Relaxed structures: Fm-3m LuS(100) on Fm-3m MgS(100)

1 cell of LuS(100) on 1 of MgS(100), with [01-1] along [011]; the film is strained by −3.0% and −3.0% in the plane and +0.4% along its normal. The learned potential PET-MAD placed the film on the substrate, for up to three pairs of terminations. DFT then relaxed up to 6 Å on each side of the interface, with the rest of the substrate held and the rest of the film rigid, and the same atoms of each slab alone.

The interface (5 Lu, 7 Mg and 12 S atoms), relaxed in r2SCAN+rVV10:
24
Lattice="3.6629 0 0 0 3.6629 0 0 0 43.2" pbc="T T F"
S 1.83 1.828 6.939
Mg 3.66 3.662 7.122
Mg 1.831 1.831 9.55
S 3.662 3.66 9.63
Mg 0 0 12.194
S 1.831 1.831 12.194
S 0 0 14.784
Mg 1.831 1.831 14.784
Mg 0 0 17.374
S 1.831 1.831 17.374
Mg 1.832 1.83 19.977
S 0 3.661 19.978
S 1.832 1.829 22.598
Mg 0 3.66 22.559
S 0 0 25.176
Lu 1.831 1.832 25.406
Lu 0 0.002 27.947
S 1.831 1.834 27.988
S 0 0.004 30.621
Lu 1.831 1.835 30.621
Lu 3.662 0.002 33.339
S 1.83 1.835 33.259
Lu 1.832 1.831 35.829
S 0 0.001 36.211

The slab of Fm-3m MgS(100) alone (7 Mg and 7 S atoms), relaxed in r2SCAN+rVV10:
14
Lattice="3.6629 0 0 0 3.6629 0 0 0 28.8" pbc="T T F"
S 1.83 1.828 6.556
Mg 3.66 3.662 6.739
Mg 1.831 1.831 9.167
S 3.662 3.66 9.247
Mg 0 0 11.811
S 1.831 1.831 11.811
S 0 0 14.401
Mg 1.831 1.831 14.401
Mg 0 0 16.991
S 1.831 1.831 16.991
S 0.003 0.003 19.571
Mg 1.834 1.835 19.635
Mg 0.004 0.006 22.076
S 1.836 1.837 22.265

The strained slab of Fm-3m LuS(100) alone (5 Lu and 5 S atoms), relaxed in r2SCAN+rVV10:
10
Lattice="3.6629 0 0 0 3.6629 0 0 0 25.6" pbc="T T F"
S 0 0.012 7.243
Lu 1.831 1.844 7.674
Lu 0 0.013 10.087
S 1.831 1.844 10.191
S 0 0.014 12.803
Lu 1.831 1.845 12.803
S 1.83 1.845 15.441
Lu 3.662 0.012 15.521
Lu 1.832 1.841 18.011
S 0.001 0.011 18.392
